Relaxed structures from a DFT study of the reaction AlCl3(g) → AlCl2* + Cl* (dissociative adsorption; AlCl2 goes to the Ga atom and Cl to the N atom) at two bonded surface atoms (bare Ga and bare N) on clean GaN(10-10)

They can include metastable forms and reference structures, such as a clean host or a free molecule. Learned potentials proposed many of the starting structures, and made any amorphous part.

A slab (AlCl3Ga48H16N48), relaxed in r2SCAN+rVV10 with the first 48 atoms held:
116
Lattice="12.7076 0 0 0 10.3482 0 0 0 25" pbc="T T F"
H 0 4.658 6
H 3.177 4.658 6
H 6.354 4.658 6
H 9.531 4.658 6
H 0 9.832 6
H 3.177 9.832 6
H 6.354 9.832 6
H 9.531 9.832 6
H 0 2.281 6.529
H 3.177 2.281 6.529
H 6.354 2.281 6.529
H 9.531 2.281 6.529
H 0 7.455 6.529
H 3.177 7.455 6.529
H 6.354 7.455 6.529
H 9.531 7.455 6.529
Ga 0 0 7.483
Ga 3.177 0 7.483
Ga 6.354 0 7.483
Ga 9.531 0 7.483
N 0 1.949 7.483
N 3.177 1.949 7.483
N 6.354 1.949 7.483
N 9.531 1.949 7.483
Ga 0 5.174 7.483
Ga 3.177 5.174 7.483
Ga 6.354 5.174 7.483
Ga 9.531 5.174 7.483
N 0 7.123 7.483
N 3.177 7.123 7.483
N 6.354 7.123 7.483
N 9.531 7.123 7.483
Ga 1.589 2.587 8.4
Ga 4.765 2.587 8.4
Ga 7.942 2.587 8.4
Ga 11.119 2.587 8.4
N 1.589 4.536 8.4
N 4.765 4.536 8.4
N 7.942 4.536 8.4
N 11.119 4.536 8.4
Ga 1.589 7.761 8.4
Ga 4.765 7.761 8.4
Ga 7.942 7.761 8.4
Ga 11.119 7.761 8.4
N 1.589 9.71 8.4
N 4.765 9.71 8.4
N 7.942 9.71 8.4
N 11.119 9.71 8.4
N 1.592 1.93 10.23
N 4.751 1.916 10.212
N 7.956 1.916 10.212
N 11.116 1.93 10.23
Ga 4.73 5.156 10.204
Ga 7.977 5.156 10.204
N 1.598 7.1 10.229
N 4.77 7.106 10.223
N 7.937 7.106 10.223
N 11.11 7.1 10.229
Ga 1.59 10.303 10.25
Ga 4.757 10.298 10.243
Ga 7.951 10.298 10.243
Ga 11.118 10.303 10.25
Ga 1.594 5.138 10.265
Ga 11.114 5.138 10.265
N 6.354 4.472 11.009
Ga 6.354 2.53 11.071
Ga 0 2.589 11.116
Ga 3.181 2.587 11.12
Ga 9.526 2.587 11.12
Ga 0 7.757 11.117
Ga 3.194 7.762 11.146
Ga 6.354 7.797 11.137
Ga 9.514 7.762 11.146
N 6.354 9.717 11.145
N 0 4.526 11.184
N 3.204 4.527 11.211
N 9.504 4.527 11.211
N 0 9.697 11.161
N 3.176 9.701 11.166
N 9.532 9.701 11.166
Ga 6.354 5.194 12.724
N 0 1.911 13.009
N 3.202 1.923 13.023
N 6.354 1.885 12.96
N 9.506 1.923 13.023
N 0 7.081 13.016
N 3.195 7.088 13.014
N 6.354 7.097 12.971
N 9.513 7.088 13.014
Ga 0 5.138 13.117
Ga 3.21 5.165 13.141
Ga 9.498 5.165 13.141
Ga 0 10.303 13.087
Ga 3.207 10.289 13.097
Ga 6.354 10.256 13.086
Ga 9.501 10.289 13.097
Ga 1.6 7.899 13.65
Ga 11.108 7.899 13.649
Ga 1.594 2.719 13.652
Ga 4.805 2.689 13.652
Ga 7.903 2.689 13.652
Ga 11.114 2.719 13.652
N 1.614 4.512 13.908
N 4.936 4.533 13.899
N 7.772 4.533 13.899
N 11.093 4.512 13.909
Ga 4.775 7.84 13.871
Ga 7.933 7.839 13.871
N 1.594 9.696 13.876
N 4.774 9.678 13.894
N 7.933 9.678 13.893
N 11.113 9.696 13.876
Al 6.354 5.024 15.251
Cl 4.786 6.705 15.945
Cl 7.923 6.705 15.945
Cl 6.354 3.337 16.576

A slab (AlCl3Ga48H16N48), relaxed in r2SCAN+rVV10 with the first 48 atoms held:
116
Lattice="12.7076 0 0 0 10.3482 0 0 0 25" pbc="T T F"
H 0 4.658 6
H 3.177 4.658 6
H 6.354 4.658 6
H 9.531 4.658 6
H 0 9.832 6
H 3.177 9.832 6
H 6.354 9.832 6
H 9.531 9.832 6
H 0 2.281 6.529
H 3.177 2.281 6.529
H 6.354 2.281 6.529
H 9.531 2.281 6.529
H 0 7.455 6.529
H 3.177 7.455 6.529
H 6.354 7.455 6.529
H 9.531 7.455 6.529
Ga 0 0 7.483
Ga 3.177 0 7.483
Ga 6.354 0 7.483
Ga 9.531 0 7.483
N 0 1.949 7.483
N 3.177 1.949 7.483
N 6.354 1.949 7.483
N 9.531 1.949 7.483
Ga 0 5.174 7.483
Ga 3.177 5.174 7.483
Ga 6.354 5.174 7.483
Ga 9.531 5.174 7.483
N 0 7.123 7.483
N 3.177 7.123 7.483
N 6.354 7.123 7.483
N 9.531 7.123 7.483
Ga 1.589 2.587 8.4
Ga 4.765 2.587 8.4
Ga 7.942 2.587 8.4
Ga 11.119 2.587 8.4
N 1.589 4.536 8.4
N 4.765 4.536 8.4
N 7.942 4.536 8.4
N 11.119 4.536 8.4
Ga 1.589 7.761 8.4
Ga 4.765 7.761 8.4
Ga 7.942 7.761 8.4
Ga 11.119 7.761 8.4
N 1.589 9.71 8.4
N 4.765 9.71 8.4
N 7.942 9.71 8.4
N 11.119 9.71 8.4
N 1.593 1.932 10.223
N 4.761 1.932 10.223
N 7.933 1.926 10.229
N 11.129 1.926 10.229
Ga 1.58 5.124 10.243
Ga 4.774 5.124 10.243
Ga 7.941 5.129 10.25
Ga 11.121 5.129 10.25
N 1.574 7.091 10.212
N 4.78 7.09 10.212
N 7.939 7.104 10.23
N 11.122 7.104 10.23
Ga 1.553 10.33 10.204
Ga 4.801 10.33 10.204
Ga 7.937 10.312 10.265
Ga 11.124 10.312 10.265
N 3.177 9.646 11.009
Ga 0.017 2.588 11.146
Ga 3.177 2.623 11.137
Ga 6.337 2.588 11.146
Ga 9.531 2.583 11.117
N 3.177 4.543 11.145
Ga 3.177 7.704 11.072
Ga 0.004 7.761 11.12
Ga 6.349 7.761 11.12
Ga 9.531 7.763 11.116
N 6.355 4.527 11.166
N 9.531 4.522 11.161
N 12.706 4.527 11.166
N 0.027 9.701 11.211
N 6.327 9.701 11.211
N 9.531 9.7 11.184
Ga 3.176 0.02 12.723
N 0.018 1.914 13.014
N 3.177 1.923 12.971
N 6.336 1.914 13.014
N 9.531 1.906 13.016
N 0.025 7.097 13.023
N 3.177 7.058 12.96
N 6.329 7.097 13.023
N 9.531 7.085 13.009
Ga 0.03 5.115 13.097
Ga 3.177 5.082 13.086
Ga 6.324 5.115 13.098
Ga 9.531 5.129 13.087
Ga 0.032 10.339 13.141
Ga 6.321 10.339 13.14
Ga 9.531 10.312 13.117
Ga 7.931 2.725 13.65
Ga 11.131 2.725 13.649
Ga 1.628 7.863 13.653
Ga 4.726 7.863 13.653
Ga 7.937 7.894 13.652
Ga 11.125 7.893 13.652
Ga 1.598 2.665 13.871
Ga 4.756 2.665 13.871
N 1.597 4.504 13.894
N 4.756 4.504 13.894
N 7.936 4.522 13.876
N 11.125 4.522 13.876
N 1.759 9.707 13.898
N 4.595 9.707 13.898
N 7.916 9.686 13.908
N 11.145 9.686 13.909
Al 3.179 10.197 15.249
Cl 1.61 1.53 15.945
Cl 4.746 1.53 15.946
Cl 3.179 8.505 16.57

A slab (AlCl3Ga48H16N48), relaxed in r2SCAN+rVV10 with the first 48 atoms held:
116
Lattice="12.7076 0 0 0 10.3482 0 0 0 25" pbc="T T F"
H 0 4.658 6
H 3.177 4.658 6
H 6.354 4.658 6
H 9.531 4.658 6
H 0 9.832 6
H 3.177 9.832 6
H 6.354 9.832 6
H 9.531 9.832 6
H 0 2.281 6.529
H 3.177 2.281 6.529
H 6.354 2.281 6.529
H 9.531 2.281 6.529
H 0 7.455 6.529
H 3.177 7.455 6.529
H 6.354 7.455 6.529
H 9.531 7.455 6.529
Ga 0 0 7.483
Ga 3.177 0 7.483
Ga 6.354 0 7.483
Ga 9.531 0 7.483
N 0 1.949 7.483
N 3.177 1.949 7.483
N 6.354 1.949 7.483
N 9.531 1.949 7.483
Ga 0 5.174 7.483
Ga 3.177 5.174 7.483
Ga 6.354 5.174 7.483
Ga 9.531 5.174 7.483
N 0 7.123 7.483
N 3.177 7.123 7.483
N 6.354 7.123 7.483
N 9.531 7.123 7.483
Ga 1.589 2.587 8.4
Ga 4.765 2.587 8.4
Ga 7.942 2.587 8.4
Ga 11.119 2.587 8.4
N 1.589 4.536 8.4
N 4.765 4.536 8.4
N 7.942 4.536 8.4
N 11.119 4.536 8.4
Ga 1.589 7.761 8.4
Ga 4.765 7.761 8.4
Ga 7.942 7.761 8.4
Ga 11.119 7.761 8.4
N 1.589 9.71 8.4
N 4.765 9.71 8.4
N 7.942 9.71 8.4
N 11.119 9.71 8.4
N 1.591 1.93 10.228
N 4.774 1.919 10.202
N 7.946 1.93 10.215
N 11.127 1.935 10.241
Ga 1.56 5.142 10.21
Ga 4.797 5.145 10.206
N 1.583 7.101 10.218
N 4.765 7.101 10.215
N 7.938 7.091 10.229
N 11.122 7.095 10.23
Ga 1.581 10.319 10.24
Ga 4.78 10.311 10.24
Ga 7.941 10.31 10.248
Ga 11.118 10.312 10.25
Ga 7.929 5.126 10.272
Ga 11.114 5.127 10.263
N 3.182 4.477 11.025
Ga 3.204 2.531 11.133
Ga 0.018 2.583 11.141
Ga 6.346 2.584 11.115
Ga 9.521 2.58 11.134
Ga 0.002 7.769 11.124
Ga 3.175 7.808 11.072
Ga 6.35 7.753 11.124
Ga 9.528 7.759 11.12
N 3.176 9.725 11.143
N 0.018 4.526 11.199
N 6.315 4.531 11.221
N 9.524 4.518 11.185
N 0 9.705 11.17
N 6.357 9.684 11.159
N 9.532 9.697 11.164
Ga 3.194 5.176 12.748
N 6.351 1.92 12.92
N 3.179 7.093 12.915
N 3.224 1.921 13.008
N 9.52 1.91 13.036
N 6.327 7.047 13.03
N 0.016 7.081 13.025
N 9.525 7.066 13.014
N 0.034 1.928 13.052
Ga 0.013 5.145 13.107
Ga 9.505 5.116 13.116
Ga 0.01 10.307 13.102
Ga 3.181 10.32 13.077
Ga 6.353 10.322 13.081
Ga 9.527 10.305 13.094
Ga 6.289 5.106 13.171
Ga 4.747 7.899 13.649
Ga 7.926 7.883 13.65
Ga 7.894 2.684 13.718
Ga 11.117 2.716 13.666
Ga 1.616 7.892 13.675
Ga 11.116 7.894 13.65
Ga 1.642 2.644 13.775
Ga 4.83 2.565 13.919
N 7.903 4.496 13.918
N 11.133 4.514 13.902
N 1.713 4.559 13.854
N 1.602 9.689 13.885
N 4.762 9.683 13.855
N 7.936 9.674 13.869
N 11.122 9.687 13.885
N 4.55 4.507 13.992
Al 3.057 4.67 15.196
Cl 5.71 2.108 15.908
Cl 2.362 2.775 16.165
Cl 2.994 6.514 16.276
